Relaxed point defects in YAl7N8 (Cm)

Each is one defect in a periodic cell, named by the atoms that it adds and removes. Nearby atoms may have rearranged, and its site needn't be the most stable one. Unless it was free, the lattice is the bulk crystal's, which may come from another functional.

One N vacancy (Al28N31Y4, charge +3), loosely relaxed in r2SCAN:
63
Lattice="-5.0441 6.3774 5.5568 5.0441 6.3774 -5.5568 -5.1375 6.3774 -5.5602" pbc="T T T"
Al -0.046 11.148 -8.249
N -0.843 9.578 -7.581
Al -2.51 12.755 -7.368
N -0.599 12.755 -7.363
Al -2.701 9.523 -7.333
Al -2.701 15.987 -7.332
Y -0.018 9.536 -5.579
Y -5.133 12.754 -5.552
N -2.817 6.379 -5.519
Al -0.854 6.377 -5.481
Al -5.146 9.588 -5.494
N -3.185 9.558 -5.487
N 2.172 9.575 -5.503
N -2.94 12.755 -5.52
Al -0.088 12.756 -5.47
Al -5.146 15.921 -5.494
N -3.185 15.953 -5.486
Al -2.548 11.143 -4.61
Al -2.548 14.367 -4.609
N -0.735 7.877 -4.452
Al -2.603 8.044 -4.46
N -5.681 8.076 -4.475
N -5.796 11.02 -4.482
N -0.685 11.269 -4.491
N -5.796 14.49 -4.482
N -5.683 17.432 -4.476
Al 2.757 8.424 -4.235
Al -5.151 11.12 -2.753
N -3.213 11.109 -2.751
Al -0.039 11.159 -2.764
Al -5.151 14.391 -2.754
N -3.197 4.741 -2.66
Al -0.039 4.825 -2.742
N 1.89 4.792 -2.678
Al -0.037 7.93 -2.742
Al -5.088 7.985 -2.692
N -3.195 8.014 -2.66
N 1.892 7.964 -2.679
N -3.212 14.399 -2.749
Al -2.526 12.754 -2.306
N -0.741 6.378 -1.996
N -5.886 9.553 -2.024
N -0.756 12.754 -2.001
Al -7.612 12.754 -1.92
Al -2.448 3.182 -1.8
N -0.541 3.188 -1.808
Al -2.609 6.377 -1.819
Al -2.447 9.574 -1.799
N -0.54 9.567 -1.809
N -5.687 12.755 -1.832
Y -5.062 9.598 -0.023
Y -10.082 12.755 -0.033
N -3.13 6.377 0.059
N -2.871 9.556 0.055
Al -2.521 4.826 0.998
Al -2.521 7.927 1
N -5.73 7.864 1.068
Al -7.648 11.09 1.097
N -5.78 11.254 1.105
Al -2.288 10.708 1.323
N -3.175 4.81 2.83
N -3.174 7.944 2.831
Al -5.082 7.973 2.795

One N vacancy (Al28N31Y4, charge -3), loosely relaxed in r2SCAN:
63
Lattice="-5.0441 6.3774 5.5568 5.0441 6.3774 -5.5568 -5.1375 6.3774 -5.5602" pbc="T T T"
Al -0.063 11.158 -8.297
N -0.76 9.545 -7.609
Al -2.631 9.608 -7.417
Al -2.474 12.799 -7.413
Al -2.682 15.922 -7.414
N -0.562 12.671 -7.224
Y -5.119 12.671 -5.567
Al -0.133 6.387 -5.485
Al -5.149 9.374 -5.475
Y -0.183 9.566 -5.53
N 2.026 9.589 -5.515
N -2.953 9.695 -5.546
N -2.935 12.792 -5.515
N -3.13 15.94 -5.492
Al -5.13 15.953 -5.467
Y -5.231 6.546 -5.414
Al 2.623 7.948 -4.551
N -0.791 7.819 -4.463
Al -2.78 7.987 -4.518
N -5.78 10.93 -4.506
Al -2.5 11.23 -4.532
Al -2.526 14.344 -4.534
N -5.734 14.445 -4.513
N -5.758 17.383 -4.474
N -0.639 11.324 -4.384
Al -5.094 7.897 -2.912
Al -0.029 4.839 -2.795
Al -5.128 11.072 -2.778
Al -5.106 14.366 -2.765
N -3.186 4.774 -2.715
N 1.904 4.845 -2.726
Al -0.094 7.947 -2.744
N 1.806 7.968 -2.684
N -3.197 11.141 -2.712
Al -0.008 11.222 -2.665
N -3.187 14.376 -2.718
N -3.106 8.027 -2.556
N -5.857 9.487 -2.079
N -0.742 6.363 -1.998
N -0.744 12.777 -1.971
N -0.576 3.275 -1.917
N -5.673 12.736 -1.862
Al -2.481 3.201 -1.784
Al -2.61 6.386 -1.805
Al -2.452 9.585 -1.768
N -0.544 9.594 -1.781
Al -7.603 12.756 -1.807
Al -2.614 12.77 -1.81
Y -5.086 9.554 -0.061
N -8.01 12.727 0.005
N -3.218 12.705 0.022
N -3.064 6.374 0.111
N -2.898 9.582 0.081
Al -5.064 6.368 0.155
Al -2.52 4.725 1.019
Al -2.476 7.999 1.028
Al -7.613 11.197 1.001
Al -2.489 11.191 1.02
N -5.74 11.277 1.035
N -5.692 7.864 1.099
N -3.14 7.969 2.846
N -3.137 4.807 2.851
Al -5.085 7.983 2.875

One N vacancy (Al28N31Y4, charge +1), loosely relaxed in r2SCAN:
63
Lattice="-5.0441 6.3774 5.5568 5.0441 6.3774 -5.5568 -5.1375 6.3774 -5.5602" pbc="T T T"
Al -0.069 11.12 -8.311
N -0.799 9.574 -7.568
Al -2.668 9.561 -7.411
Al -2.531 12.74 -7.365
N -0.604 12.747 -7.381
Al -2.686 15.945 -7.394
Y -0.038 9.591 -5.566
N -3.021 6.381 -5.511
Al -0.071 6.376 -5.474
N 1.964 6.38 -5.481
Y -5.211 6.518 -5.473
N 2.181 9.538 -5.495
Al -5.124 9.618 -5.501
N -3.146 9.559 -5.493
N -2.949 12.75 -5.517
Al -0.054 12.756 -5.453
N -3.14 15.938 -5.495
Al -5.141 15.963 -5.48
N -0.668 7.849 -4.491
Al -2.541 7.951 -4.546
Al 2.434 7.98 -4.506
N -5.758 11.008 -4.478
Al -2.541 11.185 -4.527
N -0.671 11.298 -4.454
Al -2.548 14.328 -4.534
N -5.764 14.501 -4.479
N -5.742 17.455 -4.511
Al -0.03 4.822 -2.751
N -3.195 4.74 -2.705
N 1.894 4.807 -2.72
Al -0.052 7.938 -2.738
N 1.886 7.936 -2.696
Al -5.119 8.001 -2.717
N -3.204 7.992 -2.728
Al -5.116 11.13 -2.74
N -3.193 11.136 -2.704
Al -0.021 11.196 -2.711
Al -5.124 14.382 -2.741
N -3.192 14.365 -2.704
N -5.859 9.546 -2.055
N -0.757 6.375 -2.006
N -0.718 12.755 -1.936
Al -2.47 3.174 -1.819
N -0.545 3.177 -1.805
Al -2.629 6.363 -1.836
Al -2.477 9.569 -1.811
N -0.553 9.558 -1.811
N -5.655 12.747 -1.806
Al -7.595 12.75 -1.803
Al -2.61 12.75 -1.834
Y -0.006 6.396 0
Y -5.113 9.563 -0.017
N -2.917 9.569 0.037
N -3.097 6.368 0.068
Al -2.497 4.766 1.034
Al -2.502 7.996 1.019
Al -2.494 11.13 1.017
Al -7.616 11.179 1.014
N -5.716 7.84 1.093
N -5.733 11.293 1.073
N -3.146 4.806 2.845
Al -5.054 7.927 2.817
N -3.142 7.94 2.843

One N vacancy (Al28N31Y4, charge -1), loosely relaxed in r2SCAN:
63
Lattice="-5.0441 6.3774 5.5568 5.0441 6.3774 -5.5568 -5.1375 6.3774 -5.5602" pbc="T T T"
Al -0.063 11.126 -8.302
N -0.749 9.551 -7.582
Al -2.611 9.594 -7.426
Al -2.498 12.767 -7.384
Al -2.72 15.943 -7.384
N -0.568 12.716 -7.312
N 1.878 6.341 -5.516
N -3.023 6.367 -5.522
Al -0.104 6.378 -5.479
Al -4.96 9.531 -5.474
N 2.184 9.463 -5.456
Y -0.057 9.57 -5.535
N -2.949 9.683 -5.543
N -2.924 12.781 -5.513
N -3.148 15.944 -5.483
Al -5.154 15.969 -5.473
Al -2.656 7.995 -4.576
N -0.741 7.839 -4.49
N -5.725 10.99 -4.515
Al -2.484 11.23 -4.536
Al -2.533 14.342 -4.531
N -5.751 14.473 -4.497
N -5.744 17.433 -4.489
Al 2.51 7.87 -4.387
N -0.622 11.321 -4.421
Al -5.238 7.977 -2.877
Al -0.039 4.821 -2.765
Al -5.128 11.113 -2.771
Al -5.109 14.368 -2.755
N -3.191 4.735 -2.693
N 1.9 4.824 -2.727
Al -0.117 7.945 -2.738
N -3.244 7.997 -2.708
N -3.199 11.136 -2.719
Al -0.021 11.218 -2.684
N -3.183 14.366 -2.708
N 1.772 7.95 -2.613
N -5.899 9.538 -2.078
N -0.79 6.367 -2.017
N -0.742 12.781 -1.936
Al -2.45 3.167 -1.78
N -0.534 3.212 -1.835
Al -2.657 6.375 -1.84
Al -2.503 9.563 -1.817
N -0.587 9.581 -1.803
N -5.671 12.74 -1.83
Al -2.633 12.749 -1.827
Al -7.606 12.751 -1.798
Y -5.109 9.562 -0.062
Y 0.021 6.362 -0.034
N -2.915 9.561 0.045
Y -0.12 0.223 0.131
N -3.076 6.35 0.083
Al -5.067 6.381 0.118
Al -2.465 4.712 1.027
Al -2.489 7.983 1.016
Al -7.627 11.188 1.016
Al -2.487 11.158 1.013
N -5.693 7.86 1.095
N -5.744 11.28 1.057
N -3.147 4.81 2.846
Al -5.051 7.961 2.838
N -3.129 7.956 2.844

One N vacancy (Al28N31Y4, charge +2, atomic moments summing to 0.5 μB), loosely relaxed in r2SCAN:
63
Lattice="-5.0441 6.3774 5.5568 5.0441 6.3774 -5.5568 -5.1375 6.3774 -5.5602" pbc="T T T"
Al -0.062 11.115 -8.328
N -0.798 9.575 -7.594
Al -2.653 9.553 -7.446
Al -2.535 12.727 -7.359
N -0.598 12.733 -7.373
Al -2.68 15.93 -7.399
Y -0.067 9.644 -5.593
Al -5.018 9.752 -5.608
N 1.941 6.349 -5.495
N -3.042 6.395 -5.51
Al -0.099 6.363 -5.503
N 2.169 9.497 -5.487
N -3.111 9.564 -5.506
N -2.954 12.75 -5.516
Y -5.149 12.804 -5.543
N -3.131 15.938 -5.5
Al -5.13 15.979 -5.484
Y -5.239 6.585 -5.441
Al -2.511 7.947 -4.555
N -0.612 7.865 -4.506
Al 2.14 7.935 -4.517
N -5.742 10.993 -4.497
Al -2.534 11.206 -4.513
Al -2.548 14.328 -4.534
N -5.769 14.527 -4.479
N -5.733 17.487 -4.531
N -0.673 11.317 -4.427
Al -0.027 4.84 -2.766
Al -5.108 11.116 -2.752
N -3.195 4.728 -2.697
N 1.897 4.804 -2.73
Al -0.071 7.944 -2.717
N 1.873 7.919 -2.681
N -3.165 7.978 -2.729
N -3.19 11.129 -2.704
Al -0.009 11.192 -2.691
Al -5.123 14.376 -2.746
N -3.189 14.353 -2.705
Al -5.029 7.973 -2.561
N -5.841 9.516 -2.068
N -0.749 6.374 -1.998
N -0.703 12.756 -1.905
Al -2.474 3.155 -1.819
N -0.542 3.181 -1.817
Al -2.608 6.334 -1.826
Al -2.468 9.579 -1.798
N -0.553 9.559 -1.804
Al -7.609 12.742 -1.81
N -5.667 12.732 -1.821
Al -2.606 12.742 -1.84
Y -5.135 9.589 0.008
N -2.934 9.561 0.037
N -3.089 6.35 0.07
Al -5.084 6.382 0.132
Al -2.486 4.739 1.036
Al -2.504 7.992 1.017
Al -2.492 11.116 1.009
Al -7.64 11.184 1.013
N -5.714 7.844 1.099
N -5.761 11.315 1.075
N -3.133 4.787 2.842
Al -5.047 7.922 2.818
N -3.143 7.933 2.837

One N vacancy (Al28N31Y4, charge -2, atomic moments summing to 0.6 μB), loosely relaxed in r2SCAN:
63
Lattice="-5.0441 6.3774 5.5568 5.0441 6.3774 -5.5568 -5.1375 6.3774 -5.5602" pbc="T T T"
Al -0.063 11.143 -8.299
N -0.754 9.549 -7.595
Al -2.62 9.602 -7.423
Al -2.487 12.784 -7.399
Al -2.699 15.928 -7.403
N -0.566 12.698 -7.273
Y -5.118 12.707 -5.578
N -2.995 6.359 -5.535
Al -0.126 6.38 -5.48
Al -5.035 9.452 -5.469
N 2.1 9.528 -5.485
Y -0.124 9.568 -5.532
N -2.957 9.687 -5.544
N -2.93 12.787 -5.515
N -3.139 15.942 -5.49
Al -5.143 15.964 -5.469
Y -5.254 6.595 -5.402
N -0.771 7.827 -4.476
Al 2.563 7.904 -4.473
Al -2.718 7.986 -4.546
N -5.751 10.955 -4.514
Al -2.49 11.231 -4.535
Al -2.529 14.344 -4.534
N -5.743 14.461 -4.505
N -5.753 17.413 -4.481
N -0.628 11.326 -4.404
Al -5.151 7.934 -2.906
Al -0.036 4.825 -2.776
Al -5.129 11.09 -2.777
Al -5.108 14.367 -2.76
N -3.188 4.754 -2.703
N 1.899 4.833 -2.726
Al -0.105 7.944 -2.743
N 1.79 7.956 -2.656
N -3.198 11.139 -2.719
Al -0.014 11.226 -2.674
N -3.185 14.371 -2.713
N -3.159 8.017 -2.625
N -5.875 9.504 -2.089
N -0.764 6.363 -2.005
N -0.744 12.784 -1.951
N -0.552 3.237 -1.862
Al -2.467 3.184 -1.779
Al -2.631 6.381 -1.821
Al -2.473 9.576 -1.791
N -0.561 9.59 -1.792
N -5.674 12.735 -1.848
Al -7.606 12.753 -1.801
Al -2.625 12.758 -1.818
Y -5.096 9.557 -0.069
N -3.206 12.704 0.028
Al -5.066 6.378 0.133
N -3.069 6.364 0.098
N -2.906 9.572 0.063
Al -2.493 4.719 1.023
Al -2.483 7.993 1.023
Al -7.622 11.193 1.009
Al -2.492 11.175 1.016
N -5.745 11.272 1.05
N -5.691 7.866 1.094
N -3.141 4.807 2.849
N -3.135 7.963 2.847
Al -5.068 7.969 2.853

One Y vacancy (Al28N32Y3, charge -2, atomic moments summing to 0.7 μB), loosely relaxed in r2SCAN:
63
Lattice="-5.0441 6.3774 5.5568 5.0441 6.3774 -5.5568 -5.1375 6.3774 -5.5602" pbc="T T T"
Al -0.072 11.189 -8.354
N -0.792 9.603 -7.585
Al -2.669 9.582 -7.414
Al -2.527 12.758 -7.372
Al -2.667 15.933 -7.414
N -0.602 12.759 -7.331
N -2.944 6.379 -5.539
Al -0.185 6.379 -5.484
N 1.82 6.382 -5.504
Al -5.144 9.469 -5.489
N 2.138 9.549 -5.527
N -3.141 9.583 -5.507
Y -0.061 9.573 -5.549
N -2.955 12.757 -5.509
N -3.14 15.931 -5.506
Al -5.141 16.042 -5.495
Al -0.058 12.757 -5.432
Al -2.636 7.904 -4.586
Al 2.594 7.917 -4.598
N -0.72 7.864 -4.474
N -5.746 8.024 -4.513
N -5.755 10.986 -4.5
Al -2.546 11.177 -4.524
Al -2.547 14.336 -4.523
N -5.755 14.531 -4.5
N -5.747 17.489 -4.515
N -0.669 11.299 -4.425
Al -0.032 4.815 -2.758
Al -0.033 7.942 -2.759
Al -5.119 7.954 -2.799
Al -5.131 11.121 -2.751
Al -5.131 14.394 -2.752
N -3.198 4.764 -2.713
N 1.9 4.828 -2.731
N 1.899 7.933 -2.731
N -3.199 7.997 -2.712
N -3.2 11.138 -2.707
N -3.2 14.377 -2.706
Al -0.026 11.23 -2.641
N -0.742 6.379 -2.001
N -5.835 9.538 -2.023
Al -2.62 6.381 -1.851
N -5.684 12.758 -1.862
N -0.745 12.754 -1.912
Al -2.48 3.198 -1.822
N -0.555 3.203 -1.814
Al -2.481 9.561 -1.823
N -0.556 9.555 -1.816
Al -7.658 12.757 -1.771
Al -2.585 12.756 -1.772
Y -0.012 6.381 0.011
Y -5.104 9.56 0.011
N -2.905 9.589 0.03
N -3.086 6.38 0.07
Al -2.493 4.738 1.021
Al -2.493 8.021 1.021
Al -7.677 11.232 0.971
Al -2.456 11.223 0.958
N -5.713 7.834 1.136
N -5.762 11.271 1.083
N -3.146 4.797 2.83
N -3.147 7.963 2.83
Al -5.07 7.904 2.92

One Al vacancy (Al27N32Y4, charge -3), loosely relaxed in r2SCAN:
63
Lattice="-5.0441 6.3774 5.5568 5.0441 6.3774 -5.5568 -5.1375 6.3774 -5.5602" pbc="T T T"
Al -0.06 11.128 -8.291
N -0.816 9.559 -7.608
Al -2.723 9.619 -7.434
N -0.627 12.715 -7.339
Al -2.521 12.757 -7.333
Al -2.685 15.971 -7.349
N 1.927 9.608 -5.565
N -3.252 9.838 -5.646
Y -4.968 6.516 -5.481
Y -0.41 9.434 -5.481
Al -5.15 9.588 -5.454
Al -0.06 12.726 -5.454
N -2.964 12.807 -5.486
N -3.187 15.919 -5.468
Al -5.167 15.966 -5.469
Al 2.21 7.964 -4.554
N 0.048 7.713 -4.459
N -5.922 8.165 -4.457
N -5.843 11.036 -4.474
Al -2.603 11.213 -4.548
Al -2.551 14.362 -4.539
N -5.733 14.457 -4.497
N -5.696 17.473 -4.492
N -0.713 11.299 -4.441
Al -0.047 4.821 -2.777
N 1.887 4.866 -2.767
Al -5.141 11.138 -2.759
Al -5.095 14.384 -2.754
N -3.193 4.777 -2.73
Al 0.038 7.913 -2.695
Al -5.197 8.052 -2.729
N -3.205 11.143 -2.718
Al -0.024 11.201 -2.725
N -3.175 14.374 -2.712
N 1.948 7.948 -2.566
N -3.389 8.055 -2.358
N -0.796 6.38 -2.021
N -5.89 9.64 -1.969
N -5.629 12.769 -1.872
N -0.693 12.763 -1.946
Al -2.544 3.214 -1.787
N -0.602 3.198 -1.814
Al -2.679 6.434 -1.843
Al -2.481 9.549 -1.812
N -0.553 9.56 -1.826
Al -7.563 12.728 -1.843
Al -2.573 12.742 -1.829
Y -4.957 9.483 -0.057
N -7.9 12.576 -0.087
Y -0.007 6.331 -0.024
Al -5.106 12.656 0.043
N -3.055 12.65 -0.019
N -3.115 6.368 0.105
N -2.782 9.59 0.092
Al -2.584 4.719 0.992
Al -2.468 7.978 1.024
Al -7.568 11.159 0.981
N -5.689 11.175 1.044
Al -2.433 11.188 0.994
N -5.721 7.839 1.084
N -3.174 4.786 2.807
Al -5.087 7.949 2.825
N -3.16 7.962 2.826

One Al vacancy (Al27N32Y4, charge -2, atomic moments summing to 0.7 μB), loosely relaxed in r2SCAN:
63
Lattice="-5.0441 6.3774 5.5568 5.0441 6.3774 -5.5568 -5.1375 6.3774 -5.5602" pbc="T T T"
Al -0.062 11.134 -8.285
N -0.814 9.566 -7.61
Al -2.718 9.624 -7.444
Al -2.686 15.955 -7.359
N -0.633 12.723 -7.34
Al -2.532 12.754 -7.342
N 1.912 9.604 -5.552
N -3.242 9.811 -5.643
Y -0.436 9.444 -5.481
Al -5.146 9.608 -5.471
Al -0.063 12.726 -5.45
N -2.979 12.803 -5.497
N -3.19 15.92 -5.476
Al -5.176 15.971 -5.472
Y -4.975 6.578 -5.442
Al 2.199 7.974 -4.552
N -0.009 7.702 -4.468
N -5.941 8.178 -4.456
N -5.846 11.027 -4.469
Al -2.605 11.215 -4.547
Al -2.556 14.35 -4.54
N -5.735 14.471 -4.485
N -5.674 17.501 -4.501
N -0.717 11.309 -4.428
Al -0.047 4.832 -2.779
N 1.886 4.861 -2.777
Al -5.134 11.127 -2.756
N -3.193 4.774 -2.725
Al 0.02 7.909 -2.697
Al -5.195 8.042 -2.709
N -3.203 11.148 -2.714
Al -0.033 11.201 -2.712
Al -5.087 14.393 -2.747
N -3.169 14.372 -2.711
N 1.934 7.945 -2.59
N -3.383 8.045 -2.383
N -0.797 6.377 -2.013
N -5.887 9.627 -1.968
Al -7.541 12.729 -1.923
N -5.626 12.767 -1.85
N -0.667 12.771 -1.912
Al -2.551 3.208 -1.774
N -0.603 3.208 -1.812
Al -2.678 6.432 -1.832
Al -2.482 9.544 -1.82
N -0.554 9.556 -1.827
Al -2.552 12.747 -1.835
N -7.914 12.484 -0.136
Y -0.024 6.343 -0.012
Y -4.961 9.488 -0.048
Al -5.006 12.651 0.032
N -3.03 12.662 -0.017
N -3.115 6.372 0.111
N -2.783 9.598 0.085
Al -2.593 4.719 0.992
Al -2.468 7.987 1.021
Al -7.553 11.087 1.023
N -5.692 11.207 1.028
Al -2.415 11.188 0.993
N -5.726 7.84 1.088
N -3.176 4.786 2.822
Al -5.089 7.956 2.827
N -3.159 7.961 2.828

One interstitial N atom (Al28N33Y4, charge +1), loosely relaxed in r2SCAN:
65
Lattice="-5.0441 6.3774 5.5568 5.0441 6.3774 -5.5568 -5.1375 6.3774 -5.5602" pbc="T T T"
Al -0.048 11.118 -8.239
N -0.823 9.552 -7.539
Al -2.531 12.749 -7.406
N -0.61 12.751 -7.39
Al -2.683 15.961 -7.394
Al -2.695 9.517 -7.327
N 2.079 6.818 -5.893
Y 0.004 9.51 -5.55
Y -5.104 12.752 -5.562
N -2.873 6.375 -5.522
Al -0.865 6.379 -5.478
Al -5.178 9.592 -5.479
N -3.197 9.564 -5.483
N 2.184 9.62 -5.497
Al -0.09 12.749 -5.489
N -2.919 12.751 -5.541
Al -5.132 15.897 -5.498
N -3.171 15.934 -5.524
N 2.401 6.183 -4.82
Al -2.545 11.152 -4.594
Al -2.534 14.353 -4.613
Al -2.65 8.042 -4.467
N -5.682 8.117 -4.473
Al 2.632 8.1 -4.462
N -5.778 11.053 -4.477
N -0.678 11.26 -4.508
N -5.794 14.463 -4.488
N -0.782 7.871 -4.435
N -5.631 17.349 -4.446
Al -5.141 11.123 -2.752
N -3.211 11.108 -2.764
Al -0.044 11.17 -2.771
Al -5.141 14.39 -2.763
N -3.213 14.414 -2.82
N -3.199 4.746 -2.66
Al -0.044 4.803 -2.733
Al -0.041 7.934 -2.737
Al -5.12 8.008 -2.714
N -3.214 8.006 -2.658
N 1.875 7.984 -2.694
N 1.881 4.733 -2.636
Al -2.61 12.767 -2.134
N -0.746 6.372 -1.997
N -5.857 9.574 -1.995
N -0.754 12.752 -2.044
Al -7.645 12.748 -1.915
Al -2.47 3.171 -1.799
N -0.561 3.173 -1.814
Al -2.617 6.375 -1.815
Al -2.466 9.571 -1.802
N -0.557 9.57 -1.814
N -5.714 12.757 -1.832
Y -5.058 9.615 -0.004
Y -0.005 12.74 -0.016
N -3.132 6.37 0.06
N -2.872 9.524 0.051
Al -2.507 4.801 1.006
N -5.71 7.863 1.045
Al -2.52 7.928 0.994
Al -7.688 11.08 1.081
N -5.816 11.262 1.118
Al -2.33 10.817 1.242
N -3.177 4.809 2.827
N -3.173 7.941 2.828
Al -5.089 7.956 2.787

One interstitial N atom (Al28N33Y4, charge +3), loosely relaxed in r2SCAN:
65
Lattice="-5.0441 6.3774 5.5568 5.0441 6.3774 -5.5568 -5.1375 6.3774 -5.5602" pbc="T T T"
Al 0.071 11.283 -8.197
N -0.83 9.567 -7.825
Al -2.638 15.942 -7.479
Al -2.874 9.566 -7.395
Al -2.585 12.774 -7.356
N -0.62 12.776 -7.351
Y -0.173 9.565 -5.657
Al -4.946 15.942 -5.653
N -3.052 6.357 -5.507
Al -0.039 6.379 -5.451
N 1.967 6.357 -5.487
Al -5.141 9.566 -5.477
N -3.128 9.565 -5.505
N 2.043 9.566 -5.532
N -3.052 12.772 -5.508
N -3.068 15.941 -5.516
Al 2.516 8.008 -4.554
Al -2.586 7.937 -4.549
N -0.687 7.86 -4.507
N -5.768 8.078 -4.523
N -5.767 11.054 -4.521
Al -2.585 11.193 -4.55
N -0.686 11.269 -4.505
Al -2.514 14.292 -4.533
N -5.823 14.757 -4.316
N -5.821 17.127 -4.318
N -6.34 15.943 -3.642
Al -0.018 7.944 -2.772
Al -5.113 8.022 -2.772
Al -5.113 11.109 -2.77
Al -0.018 11.186 -2.77
N -3.141 4.78 -2.696
Al -0.055 4.84 -2.696
N 1.86 4.83 -2.688
N 1.892 7.948 -2.734
N -3.196 7.993 -2.726
N -3.195 11.136 -2.727
N -3.143 14.351 -2.694
Al -4.974 14.225 -2.639
N -5.836 9.565 -2.066
N -0.716 6.413 -1.945
N -0.716 12.718 -1.945
Al -2.448 3.187 -1.784
N -0.538 3.188 -1.799
Al -2.584 6.424 -1.825
Al -2.514 9.565 -1.825
N -0.556 9.564 -1.81
Al -7.631 12.733 -1.8
N -5.665 12.732 -1.793
Al -2.584 12.706 -1.825
Y -5.212 9.567 -0.025
N -3.007 9.565 0.007
Al -5.084 6.373 0.106
N -3.077 6.397 0.071
Y -0.127 6.503 0.092
Y -0.129 12.625 0.093
Al -2.527 4.746 1.003
Al -2.716 8.017 1.036
Al -2.713 11.114 1.034
Al -7.556 11.213 1.022
N -5.699 7.808 1.106
N -5.699 11.323 1.107
N -3.151 4.804 2.823
Al -5.101 7.914 2.86
N -3.185 7.925 2.871

One interstitial N atom (Al28N33Y4, charge -3), loosely relaxed in r2SCAN:
65
Lattice="-5.0441 6.3774 5.5568 5.0441 6.3774 -5.5568 -5.1375 6.3774 -5.5602" pbc="T T T"
Al -0.074 11.078 -8.321
N -0.787 9.55 -7.494
Al -2.664 9.529 -7.356
Al -2.502 12.731 -7.41
N -0.587 12.708 -7.429
Al -2.781 15.831 -7.191
N -4.19 14.85 -6.196
N 1.969 6.376 -5.556
N 2.192 9.536 -5.558
N -2.783 12.65 -5.553
Y -5.076 18.98 -5.592
N -2.892 6.423 -5.453
N -3.155 9.547 -5.47
Y 0.011 9.534 -5.492
Al -5.167 9.553 -5.484
Al -0.172 12.723 -5.498
Y -5.016 12.879 -5.48
Al 0.013 6.454 -5.395
Al -2.645 14.459 -4.755
N -5.692 8.015 -4.574
Al 2.618 7.951 -4.609
Al -2.512 7.975 -4.479
N -5.791 11.018 -4.502
Al -2.529 11.137 -4.548
N -0.668 11.252 -4.481
N -5.835 17.318 -4.473
N -0.445 5.06 -4.355
N -0.642 7.878 -4.348
N -6.067 14.361 -4.307
N 2.011 7.852 -2.869
Al -5.147 7.96 -2.785
Al -5.188 11.093 -2.76
N -3.289 11.17 -2.772
N -3.258 14.385 -2.8
N -3.185 4.784 -2.696
N 1.924 4.758 -2.674
N -3.239 7.962 -2.703
Al -0.092 11.196 -2.748
Al -5.193 14.359 -2.716
Al 0.022 4.854 -2.635
Al 0.083 8.012 -2.46
N -5.83 9.504 -2.068
N -0.803 12.765 -2.002
Al -2.491 3.188 -1.872
N -0.775 6.362 -1.881
Al -2.649 9.588 -1.88
N -0.831 9.695 -1.949
Al -2.665 12.765 -1.904
N -0.57 3.189 -1.83
Al -2.639 6.376 -1.762
Al -7.568 12.714 -1.753
N -5.652 12.726 -1.747
Al -0.52 9.378 0.007
N -2.916 9.524 0.027
Y -5.226 9.63 0.015
N -3.219 6.307 0.087
N -7.433 9.831 0.2
Al -2.509 4.74 1.037
Al -2.574 11.123 1.023
N -5.671 7.808 1.071
Al -2.722 7.892 1.078
Al -7.369 11.326 1.129
Al -5.127 7.929 2.82
N -3.192 4.774 2.906
N -3.23 7.901 2.956

One interstitial N atom (Al28N33Y4, charge +2, atomic moments summing to 0.7 μB), loosely relaxed in r2SCAN:
65
Lattice="-5.0441 6.3774 5.5568 5.0441 6.3774 -5.5568 -5.1375 6.3774 -5.5602" pbc="T T T"
Al -0.045 11.129 -8.246
N -0.819 9.56 -7.557
N -0.594 12.748 -7.366
Al -2.51 12.751 -7.354
Al -2.686 9.525 -7.349
Al -2.685 15.977 -7.345
Y -0.01 9.505 -5.554
N -2.822 6.373 -5.522
Al -0.856 6.377 -5.49
N 2.187 9.539 -5.489
Al -5.156 9.578 -5.49
N -3.19 9.554 -5.498
Y -5.126 12.749 -5.541
N -2.933 12.748 -5.522
Al -0.073 12.749 -5.472
Al -5.146 15.915 -5.489
N -3.18 15.947 -5.495
N 2.284 6.358 -4.951
Al -2.541 11.137 -4.614
Al -2.54 14.358 -4.615
Al -2.621 8.047 -4.461
N -5.665 8.089 -4.458
N -5.79 11.016 -4.487
N -0.675 11.258 -4.508
N -5.791 14.481 -4.487
N -5.65 17.401 -4.459
N -0.763 7.864 -4.434
Al 2.706 8.234 -4.296
Al -5.15 11.111 -2.763
N -3.211 11.095 -2.79
Al -0.043 11.164 -2.773
Al -5.15 14.386 -2.763
N -3.21 14.403 -2.797
Al -0.038 4.813 -2.735
N 1.897 4.778 -2.661
Al -0.041 7.934 -2.728
Al -5.09 7.99 -2.688
N -3.196 8.011 -2.651
N -3.193 4.734 -2.649
N 1.892 7.975 -2.644
Al -2.577 12.745 -2.244
N -0.74 6.372 -1.995
N -5.862 9.56 -2
N -0.764 12.748 -2.03
N -5.733 12.748 -1.858
Al -7.639 12.751 -1.937
Al -2.454 3.164 -1.8
N -0.547 3.175 -1.814
Al -2.607 6.373 -1.812
Al -2.453 9.579 -1.801
N -0.547 9.572 -1.81
N -3.352 12.874 -0.426
Y -5.055 9.605 0.002
Y -10.106 12.748 -0.036
N -3.117 6.371 0.065
N -2.86 9.584 0.061
Al -2.512 4.791 1.002
Al -2.514 7.954 0.997
N -5.719 7.86 1.051
Al -7.662 11.078 1.098
N -5.8 11.263 1.114
Al -2.324 10.886 1.242
N -3.177 4.8 2.829
N -3.177 7.947 2.825
Al -5.087 7.956 2.785
